Relaxed point defects in ScGa3N4 (Pmn21)

Each is one defect in a periodic cell, named by the atoms that it adds and removes. Nearby atoms may have rearranged, and its site needn't be the most stable one. Unless it was free, the lattice is the bulk crystal's, which may come from another functional.

Sc in place of one N atom (Ga24N31Sc9, charge +6), loosely relaxed in r2SCAN:
64
Lattice="6.5426 5.6684 -5.2141 6.5426 -5.6684 -5.2141 -6.5426 5.6684 -5.2141" pbc="T T T"
Sc 6.545 5.213 -14.146
N 5.031 3.864 -13.692
N 8.056 3.863 -13.691
Ga 3.346 4.705 -13.015
Sc 6.542 3.345 -12.058
N 5.036 2.071 -11.175
N 8.05 2.072 -11.175
N 1.619 1.979 -11.098
N 3.241 4.612 -11.087
N 1.567 7.607 -11.053
N 6.544 4.749 -10.565
Sc 3.313 0.993 -10.46
Sc 9.776 0.993 -10.464
Sc 3.283 6.585 -10.502
Ga 1.706 9.42 -10.533
Ga 6.544 1.002 -10.409
Ga 1.593 3.802 -10.441
Ga 0.002 6.675 -10.413
Ga 4.705 3.795 -10.234
Ga 8.382 3.794 -10.234
N 4.757 -1.852 -8.48
N 8.33 -1.851 -8.479
N 6.544 1.095 -8.484
N -1.696 3.798 -8.488
N 1.699 3.798 -8.489
N 4.747 3.707 -8.358
N 8.341 3.707 -8.357
N 3.304 6.591 -8.397
N 0.002 6.816 -8.449
N 3.247 0.927 -8.327
N 9.84 0.927 -8.331
Sc 6.544 4.698 -8.134
Ga -1.738 7.535 -7.991
Ga 1.741 7.536 -7.989
Sc 6.543 -0.916 -7.863
Ga 3.198 -0.965 -7.8
Ga 4.942 1.889 -7.772
Ga 8.146 1.888 -7.772
Ga 3.253 4.749 -7.769
Ga -3.25 4.75 -7.77
Sc 0.002 4.793 -7.825
Ga -1.98 2.158 -7.676
Ga 1.981 2.159 -7.676
Ga 6.546 -4.584 -6.114
N 4.93 -3.69 -5.883
N 3.303 -1.059 -5.872
N -1.531 1.98 -5.856
N 1.532 1.98 -5.856
N 4.979 1.938 -5.839
N -3.242 4.671 -5.844
N 3.244 4.67 -5.844
N 6.544 -0.871 -5.74
N 0.001 4.812 -5.715
N 6.545 4.823 -5.749
Sc 3.262 0.916 -5.293
Ga 4.839 3.752 -5.319
Ga 4.953 -1.867 -5.225
Ga 0.001 1.036 -5.168
Ga -1.612 3.835 -5.182
Ga 1.615 3.836 -5.181
N 3.242 0.923 -3.187
N 0.002 1.152 -3.086
Ga -1.738 2.027 -2.664
Ga 1.742 2.028 -2.665

Sc in place of one N atom (Ga24N31Sc9, charge -4), loosely relaxed in r2SCAN:
64
Lattice="6.5426 5.6684 -5.2141 6.5426 -5.6684 -5.2141 -6.5426 5.6684 -5.2141" pbc="T T T"
N 8.297 3.582 -13.67
N 4.828 3.884 -13.634
Sc 6.746 4.924 -13.011
Ga 3.226 4.721 -12.947
N 4.97 1.941 -11.128
N 8.085 1.895 -11.091
N 1.525 2.049 -11.097
N 3.23 4.658 -11.003
N 1.569 7.613 -11.027
N 6.464 4.614 -10.888
Sc 3.281 0.87 -10.479
Ga 6.508 1.037 -10.37
Sc 9.819 0.991 -10.4
Ga 4.835 3.724 -10.397
Ga 8.147 3.732 -10.417
Ga 1.537 3.833 -10.356
Sc 3.328 6.646 -10.4
Ga 1.65 9.454 -10.354
Ga 0.078 1.041 -10.329
N 4.271 0.321 -8.588
N -0.31 1.155 -8.469
N 6.661 1.248 -8.463
N 4.722 3.736 -8.454
N 8.257 3.78 -8.465
N -0.095 6.925 -8.537
N 8.175 -1.804 -8.367
N -1.755 3.785 -8.448
N 1.426 4.143 -8.432
N 9.699 0.933 -8.286
N 3.277 6.512 -8.316
Ga 2.316 1.056 -8.143
Sc 6.316 -0.785 -7.959
Ga 3.315 -1.187 -7.778
Ga -1.868 1.941 -7.822
Ga 4.915 1.927 -7.796
Ga 3.152 4.622 -7.759
Sc 6.491 4.658 -7.793
Sc -0.239 5.065 -7.785
Ga 1.63 7.5 -7.818
Ga -1.723 7.724 -7.848
Ga 8.197 1.988 -7.74
Sc 0.678 2.525 -7.136
N -1.442 1.926 -5.896
N -3.267 4.528 -5.909
N 5 -3.732 -5.819
N 3.262 -1.122 -5.815
N 6.462 -0.833 -5.804
N 4.926 2.003 -5.847
N 3.365 4.751 -5.818
N -0.014 4.753 -5.68
N 6.578 4.774 -5.683
Sc 3.023 1.022 -5.451
Ga 4.916 -1.892 -5.196
Ga 6.483 1.048 -5.241
Ga -1.642 3.736 -5.155
Ga 0.204 0.845 -5.119
Ga 1.802 3.705 -5.081
Ga 4.924 3.825 -5.144
N -1.688 3.462 -3.257
N 0.004 0.939 -3.151
N 3.209 1.001 -3.158
Ga 3.223 -0.895 -2.633
Ga 1.569 1.988 -2.586
Ga -1.623 1.755 -2.528

Sc in place of one N atom (Ga24N31Sc9, charge +3, atomic moments summing to 0.8 μB), loosely relaxed in r2SCAN:
64
Lattice="6.5426 5.6684 -5.2141 6.5426 -5.6684 -5.2141 -6.5426 5.6684 -5.2141" pbc="T T T"
N 4.913 3.753 -13.662
N 8.175 3.754 -13.661
Sc 6.543 5.191 -13.703
Ga 3.301 4.687 -13.026
Sc 6.547 3.117 -12.188
N 5.012 2.022 -11.153
N 8.08 2.022 -11.152
N 1.588 2.033 -11.134
N 3.263 4.641 -11.092
N 1.559 7.66 -11.075
N 6.544 4.801 -11.027
Sc 3.312 6.646 -10.597
Sc 3.261 1.008 -10.444
Ga 6.545 0.967 -10.386
Sc 9.827 1.008 -10.432
Ga 1.627 3.848 -10.435
Ga 0 6.731 -10.427
Ga 1.672 9.46 -10.431
Ga 4.823 3.877 -10.321
Ga 8.268 3.878 -10.322
N 4.805 -1.886 -8.491
N 8.284 -1.888 -8.493
N 6.543 1.087 -8.468
N -1.705 3.801 -8.492
N 1.707 3.803 -8.49
N 3.386 6.543 -8.455
N 4.856 3.766 -8.427
N 8.233 3.765 -8.428
N 0.001 6.858 -8.441
N 3.214 0.944 -8.324
N 9.873 0.943 -8.311
Ga -1.855 7.489 -7.999
Ga 1.859 7.488 -8.001
Sc 0.001 4.813 -7.871
Ga 3.245 -0.977 -7.814
Sc 6.544 -0.915 -7.846
Ga 4.903 1.934 -7.807
Ga 8.181 1.936 -7.806
Ga -1.563 2.003 -7.817
Ga 1.575 2.005 -7.818
Ga -3.276 4.683 -7.798
Ga 3.28 4.687 -7.8
Sc 6.545 4.791 -7.747
N 4.952 -3.637 -5.922
N 3.283 -1.022 -5.879
N -1.525 2.016 -5.886
N 1.531 2.015 -5.887
N 4.982 1.99 -5.861
N -3.27 4.684 -5.854
N 3.272 4.688 -5.855
N 0.001 4.807 -5.752
N 6.544 -0.828 -5.723
N 6.544 4.86 -5.583
Sc 3.232 0.978 -5.367
Ga 6.542 -4.462 -5.294
Ga 4.918 -1.821 -5.224
Ga 0.002 1.038 -5.233
Ga -1.626 3.825 -5.215
Ga 1.628 3.825 -5.217
Ga 4.873 3.792 -5.218
N 0.001 1.069 -3.277
N 3.16 0.875 -3.228
Ga -1.608 1.956 -2.657
Ga 1.607 1.957 -2.653

Sc in place of one N atom (Ga24N31Sc9, charge +1, atomic moments summing to 0.8 μB), loosely relaxed in r2SCAN:
64
Lattice="6.5426 5.6684 -5.2141 6.5426 -5.6684 -5.2141 -6.5426 5.6684 -5.2141" pbc="T T T"
N 8.202 3.744 -13.655
Sc 6.55 5.302 -13.689
N 4.893 3.747 -13.644
Ga 3.282 4.678 -13.013
Sc 6.561 3.159 -12.23
N 1.526 2.015 -11.129
N 5.013 2.022 -11.146
N 8.094 2.021 -11.15
N 3.26 4.609 -11.074
N 1.546 7.676 -11.057
N 6.547 4.797 -11.007
Sc 3.315 6.649 -10.682
Sc 3.23 1.024 -10.41
Ga 6.55 0.976 -10.401
Sc 9.857 1.025 -10.368
Ga 1.622 3.813 -10.404
Ga 0.006 6.738 -10.395
Ga 1.655 9.479 -10.42
Ga 4.837 3.87 -10.311
Ga 8.266 3.879 -10.324
N 4.823 -1.876 -8.527
N 8.257 -1.884 -8.477
N 6.553 1.09 -8.48
N 1.721 3.742 -8.462
N -1.716 3.77 -8.511
N 3.374 6.523 -8.523
N 4.873 3.777 -8.414
N 8.228 3.774 -8.427
N 0.003 6.84 -8.416
N 3.361 0.944 -8.318
N 9.75 0.932 -8.241
Ga -1.858 7.486 -7.959
Ga 1.879 7.48 -7.991
Ga -1.524 1.888 -7.922
Sc 0.012 4.759 -7.892
Ga 3.264 -0.959 -7.829
Sc 6.536 -0.904 -7.832
Ga 1.548 1.835 -7.809
Ga 4.942 1.942 -7.796
Ga 8.146 1.946 -7.79
Ga -3.266 4.669 -7.797
Ga 3.272 4.677 -7.805
Sc 6.549 4.822 -7.742
N 4.883 -3.594 -6.027
N 3.269 -1.002 -5.886
N -1.516 2.026 -5.926
N -3.273 4.696 -5.853
N 1.597 2.038 -5.823
N 5.007 2.01 -5.844
N 3.288 4.721 -5.849
N 0.015 4.816 -5.773
N 6.545 -0.823 -5.701
N 6.547 4.853 -5.609
Sc 3.262 0.997 -5.351
Ga 0.025 1.061 -5.281
Ga 6.42 -4.426 -5.216
Ga 4.897 -1.822 -5.243
Ga -1.618 3.824 -5.247
Ga 1.647 3.838 -5.209
Ga 4.896 3.815 -5.201
N -0.007 1.076 -3.312
N 3.159 0.873 -3.208
Ga -1.627 1.955 -2.726
Ga 1.582 1.954 -2.644

Sc in place of one N atom (Ga24N31Sc9, charge +5, atomic moments summing to 0.5 μB), loosely relaxed in r2SCAN:
64
Lattice="6.5426 5.6684 -5.2141 6.5426 -5.6684 -5.2141 -6.5426 5.6684 -5.2141" pbc="T T T"
Sc 6.544 5.236 -14.12
N 5.022 3.855 -13.683
N 8.065 3.855 -13.683
Ga 3.346 4.708 -13.018
Sc 6.544 3.34 -12.063
N 5.035 2.071 -11.171
N 8.053 2.07 -11.171
N 1.628 1.994 -11.112
N 3.243 4.617 -11.085
N 1.563 7.624 -11.052
N 6.544 4.748 -10.567
Sc 3.29 6.604 -10.533
Ga 1.701 9.436 -10.523
Sc 3.308 1.001 -10.443
Ga 6.544 1.003 -10.4
Sc 9.781 1.001 -10.444
Ga 1.593 3.812 -10.429
Ga 0.002 6.687 -10.42
Ga 4.71 3.804 -10.234
Ga 8.378 3.804 -10.234
N 4.758 -1.853 -8.482
N 8.329 -1.853 -8.483
N 6.544 1.106 -8.472
N -1.681 3.782 -8.48
N 1.684 3.781 -8.481
N 0.002 6.822 -8.452
N 4.749 3.712 -8.359
N 8.339 3.712 -8.358
N 3.302 6.576 -8.415
N 3.225 0.934 -8.313
N 9.863 0.934 -8.314
Sc 6.544 4.701 -8.108
Ga -1.746 7.533 -7.994
Ga 1.749 7.532 -7.994
Sc 6.544 -0.912 -7.871
Ga 3.199 -0.961 -7.803
Ga 4.909 1.894 -7.772
Ga 8.179 1.894 -7.772
Ga -3.228 4.718 -7.772
Ga 3.231 4.718 -7.773
Sc 0.001 4.799 -7.828
Ga -1.75 2.048 -7.736
Ga 1.751 2.048 -7.736
Ga 6.544 -4.561 -6.087
N 4.918 -3.674 -5.898
N 3.303 -1.051 -5.87
N -1.524 1.986 -5.836
N 1.526 1.986 -5.836
N 4.983 1.956 -5.837
N -3.245 4.684 -5.842
N 3.247 4.683 -5.843
N 6.544 -0.861 -5.749
N 0.001 4.816 -5.712
N 6.544 4.841 -5.745
Sc 3.255 0.936 -5.32
Ga 4.844 3.768 -5.309
Ga 4.953 -1.857 -5.215
Ga 0.001 1.041 -5.152
Ga -1.618 3.83 -5.192
Ga 1.621 3.829 -5.192
N 3.244 0.908 -3.201
N 0.002 1.147 -3.072
Ga -1.744 2.021 -2.67
Ga 1.747 2.02 -2.67

Sc in place of one N atom (Ga24N31Sc9, charge -1, atomic moments summing to 0.7 μB), loosely relaxed in r2SCAN:
64
Lattice="6.5426 5.6684 -5.2141 6.5426 -5.6684 -5.2141 -6.5426 5.6684 -5.2141" pbc="T T T"
N 4.834 3.809 -13.656
N 8.279 3.796 -13.667
Sc 6.568 4.839 -12.98
Ga 3.273 4.676 -12.942
N 5.01 1.921 -11.115
N 8.085 1.945 -11.099
N 1.546 7.626 -11.077
N 1.518 1.962 -11.039
N 3.259 4.602 -11.004
N 6.46 4.627 -10.875
Sc 3.293 0.886 -10.693
Ga 6.546 0.951 -10.459
Ga -0.037 1.029 -10.386
Sc 9.787 0.985 -10.438
Ga 4.867 3.697 -10.372
Ga 1.62 3.76 -10.365
Ga 8.157 3.767 -10.428
Sc 3.281 6.609 -10.443
Ga 1.63 9.446 -10.392
N 3.635 0.721 -8.656
N 4.89 -1.996 -8.47
N 6.587 1.045 -8.492
N -0.117 1.117 -8.462
N 8.261 3.731 -8.482
N -0.013 6.927 -8.529
N -1.71 3.712 -8.446
N 1.683 3.716 -8.425
N 4.785 3.704 -8.433
N 8.239 -1.885 -8.333
N 9.698 0.872 -8.315
N 3.239 6.579 -8.337
Sc -0.014 4.936 -8.08
Ga 2.184 1.649 -7.912
Ga -1.837 1.845 -7.896
Ga 3.345 -1.031 -7.824
Sc 6.528 -0.913 -7.763
Ga 4.973 1.884 -7.828
Ga 8.151 1.926 -7.802
Ga 3.238 4.668 -7.761
Sc 6.517 4.674 -7.799
Ga 1.638 7.637 -7.817
Ga -1.652 7.651 -7.828
Sc 0.345 2.654 -6.802
N 3.25 -1.005 -5.867
N -1.522 1.904 -5.879
N 4.911 1.957 -5.876
N -3.276 4.526 -5.895
N 0.006 4.727 -5.856
N 4.952 -3.683 -5.843
N 3.379 4.729 -5.823
N 6.568 4.782 -5.691
N 6.52 -0.857 -5.617
Sc 3.031 1.047 -5.27
Ga 4.866 -1.868 -5.192
Ga 6.495 1.086 -5.234
Ga -1.651 3.77 -5.185
Ga 4.94 3.796 -5.179
Ga 0.183 0.811 -5.061
Ga 1.853 3.713 -5.066
N 3.244 0.937 -3.063
N -0.054 0.982 -3.112
Ga 3.268 -1.001 -2.617
Ga -1.666 1.869 -2.569
Ga 1.574 1.914 -2.569

Sc in place of one N atom (Ga24N31Sc9, charge -3, atomic moments summing to 0.6 μB), loosely relaxed in r2SCAN:
64
Lattice="6.5426 5.6684 -5.2141 6.5426 -5.6684 -5.2141 -6.5426 5.6684 -5.2141" pbc="T T T"
N 8.298 3.656 -13.66
N 4.827 3.878 -13.63
Sc 6.685 4.915 -12.999
Ga 3.223 4.72 -12.948
N 4.967 1.934 -11.119
N 8.088 1.911 -11.094
N 1.521 2.038 -11.09
N 3.227 4.654 -11.003
N 1.575 7.619 -11.028
N 6.452 4.613 -10.877
Sc 3.278 0.859 -10.504
Ga 6.516 1.035 -10.388
Sc 9.813 0.985 -10.409
Ga 4.826 3.716 -10.387
Ga 8.142 3.739 -10.415
Ga 1.539 3.827 -10.363
Sc 3.332 6.644 -10.412
Ga 1.646 9.457 -10.362
Ga 0.053 1.048 -10.339
N 4.205 0.351 -8.558
N -0.332 1.133 -8.477
N 6.659 1.23 -8.473
N -1.752 3.786 -8.453
N 8.254 3.781 -8.466
N -0.068 6.933 -8.526
N 8.175 -1.815 -8.368
N 4.714 3.717 -8.444
N 1.451 4.071 -8.432
N 9.685 0.928 -8.295
N 3.266 6.527 -8.322
Ga 2.35 1.104 -8.125
Sc 6.34 -0.792 -7.944
Ga 3.367 -1.22 -7.772
Ga -1.886 1.938 -7.842
Ga 4.959 1.922 -7.775
Ga 3.152 4.631 -7.757
Sc 6.487 4.657 -7.797
Sc -0.204 5.048 -7.82
Ga 1.638 7.546 -7.818
Ga -1.709 7.718 -7.837
Ga 8.191 1.987 -7.747
Sc 0.627 2.498 -7.113
N -1.432 1.926 -5.911
N -3.266 4.526 -5.909
N 4.985 -3.718 -5.83
N 3.251 -1.09 -5.828
N 6.465 -0.83 -5.792
N 4.938 2.001 -5.834
N 3.353 4.733 -5.815
N -0.01 4.748 -5.71
N 6.578 4.782 -5.685
Sc 3.055 1.03 -5.397
Ga 4.907 -1.881 -5.198
Ga 6.498 1.053 -5.232
Ga -1.635 3.736 -5.176
Ga 0.196 0.834 -5.115
Ga 1.787 3.704 -5.086
Ga 4.927 3.831 -5.143
N -1.669 3.467 -3.274
N 0.008 0.939 -3.158
N 3.218 1.002 -3.148
Ga 3.225 -0.901 -2.631
Ga 1.57 1.985 -2.578
Ga -1.621 1.757 -2.537

Ga in place of one N atom (Ga25N31Sc8, charge +2), loosely relaxed in r2SCAN:
64
Lattice="6.5426 5.6684 -5.2141 6.5426 -5.6684 -5.2141 -6.5426 5.6684 -5.2141" pbc="T T T"
N 4.855 3.735 -13.677
N 8.259 3.738 -13.628
Ga 3.308 4.646 -13.019
Sc 6.565 4.738 -13.02
N 4.994 1.907 -11.106
N 8.145 1.905 -11.097
N 3.287 4.647 -11.09
N 1.54 7.589 -11.035
N 1.589 1.98 -10.896
N 6.454 4.524 -10.91
Sc 3.368 0.784 -10.708
Sc 3.361 6.661 -10.552
Ga 1.586 3.978 -10.536
Sc 9.821 0.975 -10.362
Ga 6.554 1.099 -10.371
Ga 4.82 3.67 -10.376
Ga 8.184 3.716 -10.421
Ga 1.648 9.39 -10.342
Ga 1.86 2.022 -8.721
N 1.727 3.9 -8.596
N 8.296 -1.993 -8.501
N 3.354 0.869 -8.524
N 8.271 3.718 -8.474
N -1.649 3.776 -8.481
N 0.009 6.712 -8.481
N 4.821 -1.963 -8.421
N 6.554 1.141 -8.433
N 4.795 3.713 -8.438
N 3.302 6.609 -8.424
N 0.12 1.161 -8.331
N 9.854 0.924 -8.226
Sc 6.544 -0.898 -7.993
Ga 3.271 -0.977 -7.798
Ga 4.873 1.89 -7.791
Ga 8.182 1.919 -7.757
Ga -1.632 1.968 -7.844
Ga -3.256 4.601 -7.824
Ga 3.293 4.743 -7.837
Ga -1.592 7.585 -7.823
Ga 1.664 7.555 -7.837
Sc 6.536 4.584 -7.699
Sc 0.029 4.769 -7.737
Ga 0.766 2.009 -6.438
N 6.493 -0.853 -5.87
N -1.25 1.931 -5.853
N -3.237 4.42 -5.881
N 3.318 4.7 -5.87
N 4.974 -3.702 -5.799
N 3.258 -1 -5.834
N 4.877 1.92 -5.834
N 6.559 4.759 -5.597
N -0.031 4.865 -5.578
Ga 6.5 -4.681 -5.228
Ga 4.933 -1.841 -5.228
Ga 6.495 0.998 -5.217
Ga 4.884 3.752 -5.177
Ga 1.675 3.92 -5.243
Sc 3.147 0.94 -5.134
Ga -1.59 3.744 -5.13
Ga 0.047 0.558 -4.887
N -0.015 0.948 -3.012
N 3.259 0.886 -2.995
Ga -1.671 1.895 -2.543
Ga 1.629 1.895 -2.516

Ga in place of one N atom (Ga25N31Sc8, charge +4), loosely relaxed in r2SCAN:
64
Lattice="6.5426 5.6684 -5.2141 6.5426 -5.6684 -5.2141 -6.5426 5.6684 -5.2141" pbc="T T T"
N 4.79 3.747 -13.684
N 8.295 3.747 -13.685
Sc 6.543 4.682 -13.062
Ga 3.287 4.669 -12.968
N 4.96 1.949 -11.099
N 8.125 1.949 -11.1
N 1.6 7.626 -11.101
N 1.56 1.902 -11.05
N 3.265 4.598 -11.034
N 6.543 4.741 -10.932
Sc 3.281 6.589 -10.475
Sc 3.282 0.922 -10.443
Sc 9.803 0.921 -10.444
Ga 0 0.963 -10.402
Ga 6.543 1.294 -10.354
Ga 1.692 3.688 -10.429
Ga 4.904 3.776 -10.398
Ga 8.182 3.776 -10.398
Ga 1.591 9.44 -10.401
Sc -0.001 4.899 -8.615
N 0 1.016 -8.451
N 6.543 1.038 -8.471
N 4.806 3.722 -8.47
N 8.28 3.722 -8.47
N 0 6.908 -8.526
N 4.843 -1.954 -8.376
N 8.243 -1.955 -8.375
N -1.658 3.69 -8.399
N 1.658 3.69 -8.399
N 3.267 6.56 -8.36
N 3.293 0.873 -8.318
N 9.793 0.873 -8.319
Ga -1.676 1.811 -7.902
Ga 1.676 1.811 -7.902
Ga 3.256 -0.999 -7.754
Sc 6.543 -0.928 -7.755
Ga 4.879 1.916 -7.819
Ga 8.207 1.916 -7.819
Ga -3.255 4.661 -7.812
Ga 3.255 4.661 -7.812
Sc 6.543 4.692 -7.832
Ga -1.665 7.598 -7.833
Ga 1.665 7.598 -7.833
Ga 0.001 3.379 -6.442
N -1.469 1.995 -5.895
N 1.469 1.995 -5.894
N 4.942 1.958 -5.887
N -3.323 4.615 -5.867
N 3.323 4.615 -5.867
N 4.982 -3.767 -5.836
N 3.277 -1.07 -5.82
N 6.542 4.752 -5.721
N 6.542 -0.882 -5.572
Sc 3.262 0.921 -5.262
Ga 6.543 1.177 -5.269
Ga 4.85 -1.981 -5.215
Ga 4.951 3.772 -5.187
Ga 0 0.896 -5.116
Ga -1.983 3.674 -4.998
Ga 1.984 3.674 -4.997
N 0 1.035 -3.211
N 3.275 0.892 -3.146
Ga -1.64 1.843 -2.559
Ga 1.64 1.842 -2.559

Ga in place of one N atom (Ga25N31Sc8, charge +6), loosely relaxed in r2SCAN:
64
Lattice="6.5426 5.6684 -5.2141 6.5426 -5.6684 -5.2141 -6.5426 5.6684 -5.2141" pbc="T T T"
N 4.777 3.788 -13.664
N 8.308 3.788 -13.664
Sc 6.543 4.716 -13.056
Ga 3.238 4.649 -12.965
N 4.976 1.995 -11.099
N 8.11 1.995 -11.099
N 1.616 7.649 -11.092
N 1.564 1.91 -11.014
N 3.234 4.618 -11.024
N 6.542 4.751 -10.936
Sc 3.326 0.912 -10.524
Sc 9.76 0.911 -10.525
Ga 0 1.001 -10.366
Ga 1.671 3.696 -10.418
Ga 4.889 3.814 -10.391
Ga 8.196 3.815 -10.391
Sc 3.259 6.582 -10.415
Ga 1.602 9.466 -10.377
Ga 6.543 1.427 -10.304
Sc 0 4.979 -8.627
N 6.543 1.057 -8.461
N 4.789 3.742 -8.462
N 8.296 3.742 -8.462
N 0 6.961 -8.528
N 4.889 -1.971 -8.402
N 8.196 -1.971 -8.401
N 3.411 0.82 -8.395
N 9.675 0.82 -8.396
N 0 1.137 -8.359
N -1.601 3.665 -8.328
N 1.6 3.665 -8.328
N 3.254 6.57 -8.303
Ga -1.882 1.74 -7.975
Ga 1.882 1.74 -7.975
Ga 3.304 -1.019 -7.751
Ga 4.903 1.937 -7.809
Ga 8.182 1.936 -7.81
Ga -3.244 4.663 -7.787
Ga 3.243 4.662 -7.787
Sc 6.542 4.687 -7.784
Ga -1.653 7.644 -7.819
Ga 1.653 7.644 -7.819
Sc 6.543 -0.903 -7.729
Ga 0 2.814 -7.061
N -1.456 1.998 -5.927
N 1.456 1.997 -5.926
N 4.928 1.981 -5.878
N -3.282 4.589 -5.861
N 3.282 4.588 -5.861
N 4.979 -3.758 -5.8
N 3.309 -1.05 -5.81
N 6.542 4.791 -5.652
N 6.542 -0.86 -5.536
Ga 6.543 1.227 -5.271
Ga 4.871 -1.973 -5.203
Sc 3.284 0.914 -5.201
Ga 4.94 3.797 -5.163
Ga 0 0.882 -5.085
Ga -2.008 3.587 -5
Ga 2.007 3.587 -4.999
N 0 1.013 -3.19
N 3.288 0.902 -3.09
Ga -1.622 1.838 -2.533
Ga 1.622 1.837 -2.533

Ga in place of one N atom (Ga25N31Sc8, charge -2), loosely relaxed in r2SCAN:
64
Lattice="6.5426 5.6684 -5.2141 6.5426 -5.6684 -5.2141 -6.5426 5.6684 -5.2141" pbc="T T T"
N 4.865 3.764 -13.672
N 8.214 3.763 -13.671
Ga 3.296 4.693 -13.02
Sc 6.54 4.751 -12.974
N 4.97 2.124 -11.073
N 8.109 2.125 -11.072
N 3.246 4.663 -11.083
N 1.571 7.615 -11.083
N 1.587 1.847 -11.037
N 6.54 4.827 -10.871
Sc 3.388 0.868 -10.518
Sc 9.692 0.869 -10.518
Ga 1.667 3.702 -10.526
Ga -0.002 0.965 -10.379
Ga 4.877 3.877 -10.387
Ga 8.202 3.877 -10.386
Sc 3.205 6.587 -10.354
Ga 1.562 9.422 -10.396
Ga 6.54 1.259 -10.315
N -1.775 3.659 -8.57
N 1.769 3.659 -8.57
N -0.003 6.828 -8.593
N 4.808 3.786 -8.454
N 8.271 3.786 -8.453
N 4.728 -2.024 -8.366
N 8.351 -2.025 -8.367
N 3.29 0.902 -8.398
N 9.79 0.903 -8.397
N -0.003 1.049 -8.436
Sc -0.003 4.733 -8.385
Sc 6.539 -0.925 -8.286
N 6.54 1.215 -8.348
N 3.212 6.55 -8.229
Sc 6.54 4.751 -7.864
Ga 3.24 -0.975 -7.805
Ga -1.663 1.892 -7.819
Ga 1.657 1.892 -7.82
Ga 4.857 1.956 -7.803
Ga 8.222 1.956 -7.803
Ga -3.217 4.631 -7.762
Ga 3.211 4.631 -7.762
Ga -1.585 7.599 -7.784
Ga 1.579 7.599 -7.783
N 3.291 -1.006 -5.868
N -1.647 1.811 -5.861
N 1.64 1.811 -5.861
N 4.965 1.947 -5.87
Ga -0.003 4.817 -5.905
N 4.951 -3.822 -5.823
N -3.384 4.527 -5.841
N 3.379 4.527 -5.841
N 6.54 4.763 -5.752
N 6.539 -0.949 -5.727
Ga 4.87 -1.967 -5.311
Ga 6.54 1.003 -5.345
Ga -0.003 1.057 -5.194
Ga 4.974 3.754 -5.182
Sc 3.331 0.918 -5.14
Ga -1.795 3.645 -5.133
Ga 1.789 3.645 -5.134
N -0.003 1.089 -3.238
N 3.325 0.881 -3.015
Ga -1.667 1.852 -2.537
Ga 1.661 1.852 -2.537

Ga in place of one N atom (Ga25N31Sc8, charge +3, atomic moments summing to 0.7 μB), loosely relaxed in r2SCAN:
64
Lattice="6.5426 5.6684 -5.2141 6.5426 -5.6684 -5.2141 -6.5426 5.6684 -5.2141" pbc="T T T"
N 4.823 3.723 -13.684
N 8.262 3.723 -13.684
Sc 6.543 4.717 -13.07
Ga 3.334 4.679 -12.968
N 1.565 1.897 -11.067
N 4.974 1.928 -11.087
N 8.112 1.929 -11.088
N 1.585 7.609 -11.087
N 3.32 4.613 -11.049
N 6.543 4.757 -10.943
Ga 1.733 3.702 -10.477
Sc 3.291 6.601 -10.482
Sc 3.277 0.927 -10.432
Sc 9.808 0.927 -10.432
Ga 0 0.986 -10.4
Ga 6.543 1.161 -10.353
Ga 4.933 3.757 -10.394
Ga 8.152 3.757 -10.394
Ga 1.583 9.426 -10.402
Sc -0.001 4.776 -8.57
N -1.782 3.701 -8.524
N 1.781 3.702 -8.523
N 4.849 3.715 -8.464
N 8.236 3.715 -8.464
N 0 6.814 -8.501
N 6.543 1.029 -8.44
N 0 1.059 -8.448
N 3.273 6.563 -8.368
N 4.799 -1.948 -8.337
N 8.287 -1.949 -8.335
N 3.277 0.885 -8.306
N 9.808 0.884 -8.306
Ga -1.67 1.888 -7.899
Ga 1.67 1.888 -7.899
Ga 3.209 -0.99 -7.754
Sc 6.543 -0.947 -7.778
Ga 4.889 1.908 -7.81
Ga 8.196 1.908 -7.81
Ga 3.286 4.663 -7.833
Sc 6.543 4.715 -7.816
Ga -1.647 7.566 -7.824
Ga 1.647 7.566 -7.824
Ga 0 3.433 -6.35
N 4.977 -3.771 -5.854
N 4.957 1.941 -5.873
N -1.478 2.034 -5.871
N 1.478 2.035 -5.87
N -3.341 4.619 -5.873
N 3.341 4.619 -5.872
N 3.222 -1.055 -5.836
N 6.542 4.763 -5.705
N 6.542 -0.915 -5.602
Ga 4.809 -1.967 -5.264
Sc 3.251 0.933 -5.269
Ga 6.542 1.107 -5.245
Ga 4.96 3.757 -5.188
Ga 0 0.915 -5.125
Ga -1.981 3.723 -4.967
Ga 1.98 3.725 -4.966
N 3.27 0.894 -3.154
N 0 1.055 -3.221
Ga 3.256 -1.006 -2.619
Ga -1.65 1.846 -2.566
Ga 1.651 1.846 -2.566
